Relaxed surfaces of SBa2GaLiP2 (I-4m2)

Miller indices refer to the conventional cell with roughly a = 3.9 Å, c = 20.8 Å. A slab's termination, or an adsorbate's site, needn't be the most stable one. Unless it was free, the lattice is the bulk crystal's, which may come from another functional.

A (1 1 10) slab (14 Ba, 7 Ga, 7 Li, 14 P and 7 S atoms), relaxed in r2SCAN:
49
Lattice="5.5673 0 0 0 17.4382 0 0 0 26.4986" pbc="T T F"
P 0.137 2.466 7.742
Li 1.47 4.591 7.914
Ba 0.045 16.57 8.241
S 5.535 13.131 8.34
Ga 4.512 4.359 8.498
P 5.357 6.457 8.473
Ba 5.466 10.012 8.563
P 2.828 17.421 9.477
Ba 2.779 13.741 9.633
Li 4.186 2.022 9.673
Ga 1.427 2.08 9.695
S 2.704 10.563 9.883
P 2.769 4.048 10.085
Ba 2.662 7.33 10.119
P 0.004 15.277 11.261
Ga 4.172 17.244 11.5
Li 1.422 17.256 11.492
P 0.003 1.802 11.731
Ba 5.519 5.207 11.745
S 5.509 8.633 11.673
Ba 0.004 11.991 11.716
P 2.78 13.048 12.965
S 2.734 6.33 13.249
Ba 2.757 9.686 13.196
Ga 1.386 15.049 13.249
Li 4.16 15.049 13.249
Ba 2.757 2.973 13.303
P 2.78 17.049 13.534
Ba 0.004 0.668 14.782
S 5.509 4.026 14.825
Ba 5.519 7.452 14.753
P 0.003 10.857 14.768
Li 1.422 12.841 15.006
Ga 4.172 12.853 14.998
P 0.004 14.82 15.238
Ba 2.662 5.329 16.38
P 2.769 8.611 16.413
S 2.704 2.096 16.615
Ga 1.427 10.579 16.804
Li 4.186 10.638 16.825
Ba 2.779 16.356 16.865
P 2.828 12.676 17.021
Ba 5.466 2.647 17.936
P 5.357 6.203 18.026
Ga 4.512 8.3 18.001
S 5.535 16.966 18.158
Ba 0.045 13.527 18.258
Li 1.47 8.068 18.584
P 0.137 10.193 18.757

A (105) slab (8 Ba, 4 Ga, 4 Li, 8 P and 4 S atoms), relaxed in r2SCAN with the first 14 atoms held:
28
Lattice="3.9367 0 0 -1.9683 14.3956 0 0 0 25.8555" pbc="T T F"
Li 1.968 8.81 10.773
P 1.968 6.406 11.219
Ba 0 3.674 11.357
S 1.968 0.939 11.491
Ba 1.968 12.599 11.626
P 0 9.867 11.764
Ga 0 7.464 12.209
Li 1.968 6.118 13.646
P 1.968 3.715 14.092
Ba 0 0.983 14.23
S 0 12.643 14.364
Ba 1.968 9.908 14.499
P 0 7.176 14.637
Ga 0 4.773 15.082
Li 1.968 11.596 7.82
P 1.968 9.097 8.262
Ba 0 6.414 8.584
S 1.968 3.585 8.772
Ba 0 0.93 8.894
P 0 12.579 8.946
Ga 0 10.18 9.217
Li 1.968 3.564 16.559
Ba 1.968 12.464 17.017
Ba 1.968 7.309 17.211
S 0 10.005 17.196
P 1.968 1.026 17.449
P 0 4.622 17.511
Ga 0 2.282 17.813

A (107) slab (20 Ba, 10 Ga, 10 Li, 20 P and 10 S atoms), relaxed in r2SCAN with the first 28 atoms held:
70
Lattice="7.8733 0 0 -1.9683 17.3268 0 0 0 27.7348" pbc="T T F"
Ga 0 11.121 12.398
Ga 3.937 11.121 12.398
P 0 13.565 12.357
P 3.937 13.565 12.357
Ba 1.968 16.282 12.674
Ba 5.905 16.282 12.674
S 1.968 1.675 12.995
S 5.905 1.675 12.995
Ba 0 4.394 13.315
Ba 3.937 4.394 13.315
P 1.968 7.111 13.632
P 5.905 7.111 13.632
Li 1.968 9.555 13.591
Li 5.905 9.555 13.591
P 0 10.434 14.744
P 3.937 10.434 14.744
Ga 0 7.99 14.785
Ga 3.937 7.99 14.785
Ba 1.968 13.151 15.061
Ba 5.905 13.151 15.061
S 0 15.871 15.382
S 3.937 15.871 15.382
Ba 0 1.264 15.702
Ba 3.937 1.264 15.702
P 1.968 3.981 16.019
P 5.905 3.981 16.019
Li 1.968 6.425 15.978
Li 5.905 6.425 15.978
Ba -0.001 5.916 8.058
S 1.866 8.202 8.326
S 6.005 8.201 8.326
Ba -0.002 10.807 8.623
Ba 3.936 10.712 8.731
P 1.978 13.443 8.759
P 5.895 13.448 8.761
Li 1.971 15.934 8.76
Li 5.901 15.938 8.765
Ga 0.002 14.317 9.887
Ga 3.934 14.324 9.895
P 0.004 16.715 10.011
P 3.93 16.724 10.015
Ba 3.934 7.018 10.27
Ba 3.936 1.983 10.381
S 1.884 4.567 10.433
S 5.991 4.571 10.439
Ba 0 1.908 10.472
Ba 0.001 7.767 11.079
Li 1.967 12.762 11.158
Li 5.907 12.763 11.157
P 1.975 10.258 11.289
P 5.899 10.257 11.288
Ga -0.038 4.862 17.206
Ga 3.975 4.86 17.208
P 0.001 7.356 17.186
P 3.936 7.354 17.183
Ba 1.968 10.176 17.205
Ba 5.904 10.091 17.277
S 0 12.756 17.734
S 3.937 12.754 17.737
Ba 1.969 15.215 17.965
Ba 5.902 15.216 17.964
Li 1.97 3.206 18.343
Li 5.905 3.306 18.402
P 1.97 0.551 18.846
P 5.906 0.587 18.851
Ga 0.011 1.761 19.354
Ga 3.927 1.761 19.356
P -0.013 4.072 19.503
P 3.951 4.071 19.506
Ba 1.97 6.38 19.563

A (118) slab (24 Ba, 12 Ga, 12 Li, 24 P and 12 S atoms), relaxed in r2SCAN with the first 30 atoms held:
84
Lattice="11.1345 0 0 2.7836 15.3086 0 0 0 27.2621" pbc="T T F"
Ba 5.567 1.854 11.721
Ba 11.135 1.854 11.721
P 2.784 9.821 12.052
P 8.351 9.821 12.052
Li 4.175 11.827 12.151
Ga 6.959 11.827 12.151
Li 9.743 11.827 12.151
Ga 12.526 11.827 12.151
P 2.784 13.834 12.249
P 8.351 13.834 12.249
Ba 2.784 6.492 12.58
Ba 8.351 6.492 12.58
S 2.784 3.161 13.106
S 8.351 3.161 13.106
Ba 5.567 15.138 13.631
Ba 11.135 15.138 13.631
P 5.567 7.796 13.962
P 11.135 7.796 13.962
Ga 4.175 9.803 14.061
Li 6.959 9.803 14.061
Ga 9.743 9.803 14.061
Li 12.526 9.803 14.061
P 5.567 11.81 14.16
P 11.135 11.81 14.16
Ba 5.567 4.468 14.491
Ba 11.135 4.468 14.491
S 5.567 1.136 15.016
S 11.135 1.136 15.016
Ba 2.784 13.113 15.541
Ba 8.351 13.113 15.541
Li 7.026 0.669 7.996
Li 1.451 0.862 8.087
P 8.463 13.893 8.16
P 2.908 14.032 8.162
P 5.386 2.545 8.25
P 10.861 2.735 8.35
Ba 11.055 5.857 8.368
Ga 4.485 0.543 8.634
Ga 10.025 0.664 8.637
Ba 8.398 10.812 8.922
Ba 2.81 10.888 8.893
S 2.531 7.379 9.198
S 8.529 7.359 9.225
Ba 7.906 3.872 9.556
Ba 3.033 3.971 9.703
P 5.596 11.767 10.121
P 11.175 11.813 10.118
Li 6.969 13.79 10.17
Ga 4.204 13.887 10.159
Ga 9.759 13.875 10.151
Li 12.538 13.853 10.166
P 2.777 0.561 10.266
P 8.305 0.579 10.251
Ba 5.567 8.25 10.612
Ba 11.164 8.59 10.947
S 5.537 5.178 11.29
S 11.169 5.22 11.313
P 2.768 5.767 15.94
Ga 1.419 7.788 15.991
Li 4.229 7.819 15.989
P 2.796 9.788 16.026
P 8.345 5.833 16.052
Ga 7.002 7.871 16.073
Li 9.806 7.894 16.139
P 8.4 9.845 16.066
Ba 2.695 2.521 16.286
Ba 8.336 2.539 16.289
S 5.5 14.677 16.976
S 11.167 14.68 16.97
Ga 4.45 5.699 17.6
Ga 10.067 5.682 17.661
Ba 5.82 11.441 17.669
Ba 10.922 11.405 17.743
P 5.332 3.666 17.945
P 10.931 3.614 17.951
Li 1.48 5.432 18.114
P 5.638 7.703 18.089
P 11.363 7.652 18.095
Ba 5.523 0.31 18.185
Li 6.998 5.563 18.217
Ba 11.087 0.107 18.282
S 2.8 12.228 18.744
S 8.354 12.683 18.678
Ba 2.902 9.118 18.995
